Relaxed surfaces of Sc2Ir3Si4 (Cmce)

Miller indices refer to the conventional cell with roughly a = 5.5 Å, b = 14.2 Å, c = 6.9 Å. A slab's termination, or an adsorbate's site, needn't be the most stable one. Unless it was free, the lattice is the bulk crystal's, which may come from another functional.

A (113) slab (30 Ir, 20 Sc and 40 Si atoms), relaxed in PBEsol with the first 32 atoms held:
90
Lattice="7.6185 0 0 1.7607 16.786 0 0 0 25.1759" pbc="T T F"
Sc 5.264 2.116 10.702
Si 7.045 9.29 10.689
Si 2.355 0.747 11.017
Ir 1.629 5.276 10.97
Ir 6.774 13.828 11.042
Sc 5.092 11.471 11.14
Si 9.019 14.611 11.399
Si 6.026 6.81 11.668
Sc 2.335 9.951 11.927
Si 3.311 3.889 12.05
Ir 8.271 7.594 12.025
Ir 5.798 16.146 12.097
Sc 0.402 2.52 12.365
Si 8 12.132 12.378
Si 6.282 0.143 12.453
Ir 5.666 4.636 12.588
Ir 2.737 13.029 12.588
Si 5.05 9.128 12.723
Sc 3.311 6.751 12.811
Si 5.092 13.925 12.798
Si 8.021 5.383 13.126
Ir 7.295 9.912 13.079
Ir 3.061 1.678 13.151
Sc 3.139 16.106 13.249
Si 5.306 2.461 13.508
Si 4.073 11.446 13.777
Sc 8.001 14.587 14.036
Ir 6.318 12.23 14.134
Ir 2.085 3.996 14.206
Si 1.358 8.524 14.159
Sc 6.068 7.156 14.474
Si 6.048 16.768 14.487
Si 3.969 14.743 7.426
Sc 6.042 0.587 7.851
Si 3.881 8.154 7.94
Si 1.629 11.347 7.985
Ir 6.201 14.846 8.154
Si 2.86 16.64 8.222
Si 4.233 2.73 8.267
Ir 2.216 6.54 8.296
Sc 6.033 9.889 8.278
Ir 3.872 12.558 8.452
Ir 6.431 3.564 8.585
Si 1.177 4.431 8.644
Sc 8.861 14.222 8.645
Ir 3.466 0.559 8.845
Si 6.196 12.709 8.933
Ir 1.234 9.194 8.983
Sc 7.298 6.897 9.146
Si 0.456 2.035 9.177
Si 3.47 10.208 9.229
Sc 4.249 5.382 9.75
Ir 2.559 2.939 9.959
Ir 7.823 11.459 10.012
Si 6.962 16.08 10.012
Si 2.455 12.288 10.343
Sc 4.076 14.721 10.279
Si 2.417 7.538 10.362
Ir 4.724 8.416 10.421
Ir 0.01 0.052 10.479
Si 6.916 4.655 10.562
Si 4.416 4.617 14.614
Ir 3.703 9.22 14.697
Ir 6.608 0.856 14.755
Si 1.296 1.734 14.814
Si 3.019 13.77 14.833
Sc 1.398 11.337 14.897
Ir 1.154 6.333 15.217
Si 6.131 9.977 15.164
Ir 5.269 14.599 15.163
Sc 7.082 3.89 15.426
Si 2.005 15.85 15.947
Sc 4.034 2.375 16.03
Si 3.257 7.237 15.999
Ir 2.48 0.078 16.193
Si 6.896 13.349 16.243
Ir 7.866 8.713 16.331
Si 2.536 4.841 16.532
Sc 4.232 11.836 16.531
Ir 4.901 5.708 16.591
Ir 1.602 13.5 16.724
Ir 1.497 2.731 16.88
Si 7.099 6.541 16.909
Sc 7.059 16.169 16.898
Si 2.614 9.417 16.954
Ir 6.892 11.212 17.022
Si 7.451 1.118 17.236
Si 3.845 14.71 17.191
Sc 5.289 8.685 17.325
Si 1.505 11.314 17.75
